Relaxed surfaces of TaSi2 (I4/mmm)

Miller indices refer to the conventional cell with roughly a = 3.3 Å, c = 8.2 Å. A slab's termination, or an adsorbate's site, needn't be the most stable one. Unless it was free, the lattice is the bulk crystal's, which may come from another functional.

A (101) slab (10 Si and 5 Ta atoms), relaxed in r2SCAN:
15
Lattice="3.2667 0 0 -1.6334 4.3917 0 0 0 29.0411" pbc="T T F"
Si 1.633 0.64 7.672
Ta 1.633 3.135 8.47
Si 0 1.316 9.434
Si 0 3.862 10.481
Ta 1.633 1.972 11.482
Si 0 0.091 12.501
Si 0 2.628 13.512
Ta 1.633 0.747 14.521
Si 1.633 3.257 15.529
Si 0 1.403 16.54
Ta 0 3.913 17.559
Si 1.633 2.023 18.56
Si 0 0.177 19.607
Ta 0 2.75 20.571
Si 1.633 0.853 21.369

A (110) slab (14 Si and 7 Ta atoms), relaxed in r2SCAN:
21
Lattice="4.6199 0 0 -2.3099 4.0766 0 0 0 28.7596" pbc="T T F"
Ta 0 0 7.48
Si 2.31 1.343 7.484
Si 0 2.734 7.484
Ta 2.31 0 9.756
Si 0 1.349 9.751
Si 2.31 2.727 9.751
Ta 0 0 12.062
Si 2.31 1.369 12.082
Si 0 2.708 12.082
Ta 2.31 0 14.38
Si 0 1.371 14.38
Si 2.31 2.706 14.38
Ta 0 0 16.698
Si 2.31 1.369 16.678
Si 0 2.708 16.678
Ta 2.31 0 19.004
Si 0 1.349 19.008
Si 2.31 2.727 19.008
Ta 0 0 21.279
Si 2.31 1.343 21.276
Si 0 2.734 21.276

A (103) slab (14 Si and 7 Ta atoms), relaxed in r2SCAN:
21
Lattice="3.2667 0 0 -1.6334 6.3742 0 0 0 27.4565" pbc="T T F"
Si 0.002 1.819 7.52
Ta 1.634 3.892 7.521
Si -0.001 5.962 7.573
Ta 1.634 1.371 9.525
Si 1.634 5.6 9.537
Si 0 3.515 9.564
Si 1.634 3.084 11.646
Ta 0 5.22 11.646
Si 0 0.986 11.651
Si 1.633 0.572 13.715
Ta 0 2.703 13.728
Si 1.633 4.834 13.742
Ta 0 0.186 15.811
Si 1.633 2.322 15.81
Si 0 4.42 15.806
Si 0 1.891 17.893
Ta 1.633 4.035 17.931
Si 0 6.18 17.92
Ta 1.633 1.514 19.935
Si -0.002 3.587 19.937
Si 1.635 5.818 19.884

A (001) slab (8 Si and 4 Ta atoms), relaxed in r2SCAN:
12
Lattice="3.2667 0 0 0 3.2667 0 0 0 29.8748" pbc="T T F"
Si 0 0 7.73
Ta 1.633 1.633 8.847
Si 0 0 10.241
Si 1.633 1.633 11.543
Ta 0 0 12.903
Si 1.633 1.633 14.274
Si 0 0 15.601
Ta 1.633 1.633 16.972
Si 0 0 18.332
Si 1.633 1.633 19.634
Ta 0 0 21.028
Si 1.633 1.633 22.145

A (102) slab (20 Si and 10 Ta atoms), relaxed in r2SCAN:
30
Lattice="3.2667 0 0 0 10.448 0 0 0 27.2043" pbc="T T F"
Si 0 4.176 7.593
Ta 1.633 2.133 7.937
Si 0 0.106 8.35
Si 1.633 8.431 8.865
Ta 0 6.342 9.127
Si 1.633 4.287 9.499
Si 0 2.221 10.008
Ta 1.633 0.12 10.402
Si 0 8.482 10.84
Si 1.633 6.425 11.267
Ta 0 4.335 11.679
Si 1.633 2.237 12.111
Si 0 0.17 12.552
Ta 1.633 8.518 12.973
Si 0 6.43 13.385
Si 1.633 4.37 13.819
Ta 0 2.281 14.231
Si 1.633 0.181 14.652
Si 0 8.562 15.093
Ta 1.633 6.464 15.525
Si 0 4.375 15.937
Si 1.633 2.317 16.364
Ta 0 0.231 16.802
Si 1.633 8.578 17.197
Si 0 6.512 17.705
Ta 1.633 4.457 18.077
Si 0 2.368 18.339
Si 1.633 0.245 18.854
Ta 0 8.666 19.268
Si 1.633 6.623 19.612

A (105) slab (20 Si and 10 Ta atoms), relaxed in r2SCAN:
30
Lattice="3.2667 0 0 -1.6334 9.1278 0 0 0 29.0279" pbc="T T F"
Si 0 1.485 7.636
Ta 1.633 3.381 8.031
Si -0.001 5.332 8.57
Si 1.634 7.397 9.054
Ta 1.634 0.378 9.36
Si 0 2.483 9.928
Si 1.633 4.498 10.391
Ta 0 6.576 10.889
Si 1.633 8.653 11.355
Si 1.634 1.556 11.809
Ta 0 3.638 12.342
Si 1.633 5.725 12.842
Si 0 7.77 13.304
Ta 0 0.72 13.76
Si 1.634 2.789 14.284
Si 0 4.853 14.744
Ta 1.634 6.922 15.268
Si 0 9 15.723
Si 0 1.917 16.186
Ta 1.634 4.004 16.685
Si 0 6.086 17.219
Si 1.633 8.116 17.673
Ta 1.633 1.066 18.139
Si 0 3.144 18.637
Si 1.634 5.158 19.1
Ta 0 7.264 19.668
Si -0.001 0.245 19.974
Si 1.634 2.31 20.458
Ta 0 4.261 20.997
Si 1.633 6.157 21.392

A (211) slab (20 Si and 10 Ta atoms), relaxed in r2SCAN:
30
Lattice="4.6856 0 0 1.2692 6.4565 0 0 0 28.7962" pbc="T T F"
Si 4.838 2.617 7.54
Ta 2.449 3.656 8.021
Si 4.812 4.969 8.494
Si 2.402 6.187 8.854
Ta 3.536 1.113 9.323
Si 1.203 2.269 9.804
Si 3.616 3.581 10.355
Ta 1.277 4.808 10.832
Si 3.613 6.076 11.27
Si 4.726 0.871 11.733
Ta 2.407 2.101 12.248
Si 4.766 3.338 12.733
Si 2.46 4.609 13.211
Ta 4.813 5.858 13.672
Si 1.213 0.646 14.155
Si 3.603 1.902 14.641
Ta 1.272 3.146 15.125
Si 3.625 4.396 15.586
Si 1.319 5.667 16.063
Ta 2.409 0.448 16.548
Si 4.776 1.678 17.063
Si 2.472 2.929 17.526
Ta 4.808 4.196 17.964
Si 2.469 5.423 18.442
Si 3.614 0.279 18.992
Ta 1.281 1.435 19.474
Si 3.683 2.818 19.942
Si 1.274 4.036 20.302
Ta 3.637 5.349 20.775
Si 5.933 6.387 21.256
